Relaxed surfaces of Y2HfO5 (Cmcm)

Miller indices refer to the conventional cell with roughly a = 4.1 Å, b = 11.2 Å, c = 10.8 Å. A slab's termination, or an adsorbate's site, needn't be the most stable one. Unless it was free, the lattice is the bulk crystal's, which may come from another functional.

A (110) slab (6 Hf, 30 O and 12 Y atoms), relaxed in r2SCAN:
48
Lattice="5.9558 0 0 0 10.8349 0 0 0 25.2194" pbc="T T F"
O 1.711 1.032 7.689
O 1.711 4.386 7.689
O 2.083 8.126 7.934
Y 3.112 6.106 8.249
Y 3.112 10.146 8.249
Hf 2.696 2.709 8.377
O 4.148 1.295 8.657
O 4.148 4.122 8.657
O 5.192 6.705 8.797
O 5.192 9.547 8.797
Y 0.162 0.715 9.258
Y 0.162 4.703 9.258
Hf 0.585 8.126 9.348
O 1.47 2.709 9.933
O 1.74 6.303 9.891
O 1.74 9.949 9.891
O 0.097 0.958 11.49
O 0.097 4.46 11.49
O 0.419 8.126 11.524
Hf 1.254 2.709 12.059
Y 1.683 6.122 12.084
Y 1.683 10.13 12.084
O 2.602 1.291 12.534
O 2.602 4.127 12.534
O 3.69 6.708 12.686
O 3.69 9.544 12.686
Y 4.609 0.705 13.136
Y 4.609 4.712 13.136
Hf 5.038 8.126 13.16
O 5.873 2.709 13.696
O 0.239 6.375 13.729
O 0.239 9.877 13.729
O 4.552 0.886 15.328
O 4.552 4.532 15.328
O 4.822 8.126 15.286
Hf 5.707 2.709 15.871
Y 0.174 6.132 15.961
Y 0.174 10.12 15.961
O 1.1 1.288 16.423
O 1.1 4.13 16.423
O 2.144 6.713 16.562
O 2.144 9.54 16.562
Hf 3.595 8.126 16.843
Y 3.18 0.688 16.971
Y 3.18 4.729 16.971
O 4.209 2.709 17.285
O 4.581 6.449 17.53
O 4.581 9.803 17.53

A (100) slab (10 Hf, 50 O and 20 Y atoms), relaxed in r2SCAN:
80
Lattice="10.8349 0 0 0 11.1871 0 0 0 23.4817" pbc="T T F"
O 1.294 0.453 7.555
O 4.124 0.453 7.555
O 1.048 3.111 7.626
O 4.369 3.111 7.626
O 6.466 8.076 7.626
O 9.786 8.076 7.626
O 6.711 10.734 7.555
O 9.541 10.734 7.555
Y 6.105 1.633 7.661
Y 10.148 1.633 7.661
Y 0.687 9.554 7.661
Y 4.73 9.554 7.661
O 8.126 2.692 7.771
O 2.709 8.495 7.771
Hf 2.709 1.918 7.863
Hf 8.126 9.269 7.863
Hf 8.126 3.546 9.645
Y 0.732 4.05 9.632
Y 4.685 4.05 9.632
O 6.708 5.004 9.623
O 9.544 5.004 9.623
O 1.291 6.183 9.623
O 4.127 6.183 9.623
Y 6.149 7.137 9.632
Y 10.103 7.137 9.632
Hf 2.709 7.641 9.645
O 6.273 2.319 9.689
O 9.979 2.319 9.689
O 2.709 2.549 9.749
O 8.126 8.638 9.749
O 0.855 8.868 9.689
O 4.562 8.868 9.689
O 1.292 0.533 11.741
O 4.126 0.533 11.741
Y 6.107 1.574 11.741
Y 10.145 1.574 11.741
Hf 2.709 1.959 11.741
O 8.126 2.889 11.741
O 0.979 3.305 11.741
O 4.438 3.305 11.741
O 6.397 7.882 11.741
O 9.856 7.882 11.741
O 2.709 8.298 11.741
Hf 8.126 9.229 11.741
Y 0.69 9.613 11.741
Y 4.727 9.613 11.741
O 6.709 10.654 11.741
O 9.543 10.654 11.741
O 2.709 2.549 13.733
O 8.126 8.638 13.733
O 6.273 2.319 13.793
O 9.979 2.319 13.793
Hf 8.126 3.546 13.837
Hf 2.709 7.641 13.837
O 0.855 8.868 13.793
O 4.562 8.868 13.793
Y 0.732 4.05 13.85
Y 4.685 4.05 13.85
O 6.708 5.004 13.859
O 9.544 5.004 13.859
O 1.291 6.183 13.859
O 4.127 6.183 13.859
Y 6.149 7.137 13.85
Y 10.103 7.137 13.85
Hf 2.709 1.918 15.619
Hf 8.126 9.269 15.619
O 8.126 2.692 15.711
O 2.709 8.495 15.711
Y 6.105 1.633 15.821
Y 10.148 1.633 15.821
Y 0.687 9.554 15.821
Y 4.73 9.554 15.821
O 1.294 0.453 15.926
O 4.124 0.453 15.926
O 1.048 3.111 15.856
O 4.369 3.111 15.856
O 6.466 8.076 15.856
O 9.786 8.076 15.856
O 6.711 10.734 15.926
O 9.541 10.734 15.926

A (011) slab (6 Hf, 30 O and 12 Y atoms), relaxed in r2SCAN:
48
Lattice="4.0908 0 0 0 15.5739 0 0 0 26.7355" pbc="T T F"
O 0 0.349 7.8
O 2.045 2.759 8.059
Hf 2.045 0.833 8.241
Y 0 13.502 8.263
O 2.045 14.165 8.499
O 0 11.461 8.806
O 2.045 6.824 9.071
Y 2.045 4.576 9.183
O 0 4.958 9.837
Y 0 7.359 9.792
O 2.045 0.759 10.181
O 0 13.56 10.494
Hf 0 11.302 10.743
O 0 9.293 10.831
Y 2.045 14.173 10.915
O 2.045 11.813 11.267
O 2.045 4.247 11.519
O 0 6.74 11.92
Y 2.045 1.872 12.027
Hf 0 4.731 11.967
O 0 2.585 12.37
O 2.045 15.316 12.758
Y 0 8.683 13.019
O 0 11.021 12.999
O 2.045 9.069 13.736
Y 2.045 11.407 13.716
O 0 4.774 13.977
O 2.045 1.931 14.365
Y 0 2.644 14.708
O 2.045 13.35 14.816
Hf 2.045 15.359 14.769
O 0 0.27 15.216
O 0 8.277 15.468
Y 0 5.917 15.821
O 2.045 10.797 15.904
Hf 2.045 8.788 15.992
O 2.045 6.53 16.241
O 0 3.757 16.554
Y 2.045 12.731 16.943
O 2.045 15.132 16.899
Y 0 15.514 17.553
O 0 13.266 17.665
O 2.045 8.629 17.93
O 0 5.926 18.236
Hf 0 3.683 18.495
Y 2.045 6.588 18.472
O 0 1.757 18.676
O 2.045 4.167 18.936

A (023) slab (8 Hf, 40 O and 16 Y atoms), relaxed in r2SCAN:
64
Lattice="4.0908 0 0 2.0454 19.9746 0 0 0 27.161" pbc="T T F"
O 4.091 6.641 7.701
O 2.045 12.976 8.305
O 2.045 3.791 8.507
O 4.091 10.561 8.461
O 2.045 17.176 8.456
Y 4.091 4.852 8.645
Hf 2.045 11.088 8.804
Y 2.045 14.958 9.033
Y 4.091 8.186 9.092
Y 4.091 17.808 9.059
O 2.045 0.051 9.548
O 2.045 8.967 9.513
Hf 2.045 2.054 9.56
O 4.091 15.501 9.597
O 4.091 2.436 9.811
O 4.091 6.165 10.408
O 2.045 11.425 10.732
O 4.091 17.657 11.251
O 2.045 15.117 11.397
O 2.045 2.082 11.565
O 4.091 8.655 11.619
Y 2.045 9.415 11.758
Hf 4.091 15.67 11.754
Y 4.091 19.691 12.006
Y 4.091 2.607 12.186
Hf 4.091 6.664 12.318
Y 2.045 12.847 12.335
O 4.091 13.651 12.535
O 4.091 0.272 12.571
O 4.091 4.674 12.799
O 2.045 7.18 12.764
O 2.045 10.881 13.461
O 4.091 16.136 13.7
O 4.091 2.368 14.362
O 4.091 19.837 14.397
O 4.091 6.771 14.59
O 2.045 13.366 14.626
Hf 4.091 0.378 14.843
Y 4.091 14.17 14.826
Y 4.091 4.436 14.975
Y 2.045 7.326 15.155
Hf 2.045 11.347 15.407
Y 4.091 17.602 15.402
O 2.045 18.362 15.542
O 2.045 4.96 15.596
O 4.091 11.9 15.764
O 2.045 9.36 15.91
O 4.091 15.592 16.429
O 4.091 0.877 16.753
O 4.091 4.607 17.35
Hf 2.045 4.989 17.601
O 2.045 6.992 17.613
O 2.045 11.516 17.563
O 4.091 18.05 17.648
Y 2.045 9.209 18.102
Y 4.091 12.059 18.128
Y 2.045 18.831 18.069
Hf 4.091 15.929 18.357
Y 4.091 2.191 18.516
O 2.045 3.251 18.654
O 4.091 9.841 18.705
O 2.045 16.456 18.7
O 4.091 14.041 18.856
O 4.091 0.402 19.46
